Relaxed structures from a DFT study of these cases:
- bulk polar (Pca21) ZrO2; stress-free
- bulk cubic perovskite SrVO3; stress-free
- a shorted capacitor of polar (Pca21) ZrO2 (001) between VO2-ended SrVO3(001) electrodes; 8 cation planes thick, cubic perovskite SrVO3 strained to fit the film, abrupt single-domain model

They can include metastable forms, forms that only their symmetry keeps from distorting, and reference structures, such as a clean host or a free molecule. Many lattices were held, and may come from another functional. Learned potentials proposed many of the starting structures, and made any amorphous part.

A periodic stack of film and electrode (54 O, 6 Sr, 8 V and 16 Zr atoms), relaxed in r2SCAN+rVV10 with its third lattice vector free:
84
Lattice="0 5.0591 0 -5.2694 0 0 0.9821 1.254 35.3855" pbc="T T T"
Zr -2.803 2.618 0.007
Zr -0.168 4.969 0.008
O -1.998 0.864 0.633
O -4.636 1.666 0.636
O -1.241 3.588 1.23
O -3.876 4.003 1.226
Zr -5.111 2.619 2.551
Zr -2.475 4.969 2.551
O -0.68 0.873 3.144
O -3.314 1.658 3.142
O -1.394 3.578 3.778
O -4.028 4.011 3.777
Zr -2.808 2.62 5.08
Zr -0.174 4.967 5.081
O -1.973 0.867 5.664
O -4.607 1.66 5.664
O -1.254 3.577 6.315
O -3.889 4.009 6.315
Zr 0.167 2.62 7.611
Zr -2.467 4.965 7.611
O -0.663 0.86 8.184
O -3.298 1.664 8.185
O -1.38 3.574 8.849
O -4.014 4.009 8.849
Zr -2.802 2.618 10.139
Zr -0.167 4.965 10.138
O -1.98 0.849 10.695
O -4.615 1.675 10.695
O -1.255 3.569 11.381
O -3.89 4.013 11.382
Zr 0.178 2.617 12.66
Zr -2.456 4.965 12.661
O -0.621 0.817 13.166
O -3.255 1.704 13.166
O -1.355 3.554 13.914
O -3.989 4.026 13.915
Zr -2.809 2.6 15.154
Zr -0.175 4.977 15.155
O -2.08 0.726 15.52
O -4.714 1.792 15.519
O -1.293 3.531 16.443
O -3.928 4.044 16.445
O -3.068 1.914 17.618
Zr 0.197 2.572 17.558
Zr -2.436 5.002 17.559
O -0.43 5.662 17.615
O -1.22 3.485 19.082
O -3.852 4.098 19.088
V -2.855 2.463 19.563
V -0.219 5.115 19.564
O -1.859 0.912 19.65
O -4.496 1.61 19.654
O -2.839 2.641 21.452
O -0.205 4.942 21.454
Sr -0.269 2.508 21.661
Sr -2.904 5.078 21.66
O -4.2 1.267 23.476
O -1.566 1.263 23.478
V -2.881 2.536 23.568
O -4.201 3.789 23.55
O -1.567 3.799 23.55
V -0.246 5.053 23.565
O -2.885 2.508 25.503
Sr -0.247 2.534 25.536
Sr -2.882 5.054 25.526
O -0.249 5.081 25.501
O -1.795 1.041 27.517
O -4.43 1.493 27.54
O -1.353 3.569 27.518
O -3.988 4.017 27.5
V -2.891 2.528 27.596
V -0.258 5.06 27.593
O -2.887 2.537 29.414
O -0.257 5.052 29.396
Sr -0.26 2.526 29.735
Sr -2.897 5.059 29.681
O -4.233 3.929 31.614
O -1.59 6.176 31.616
V -1.507 1.279 33.237
V -4.142 3.758 33.234
O 0.077 2.244 33.612
O -2.556 2.795 33.623
O -0.446 4.849 34.041
O -3.082 5.249 34.031
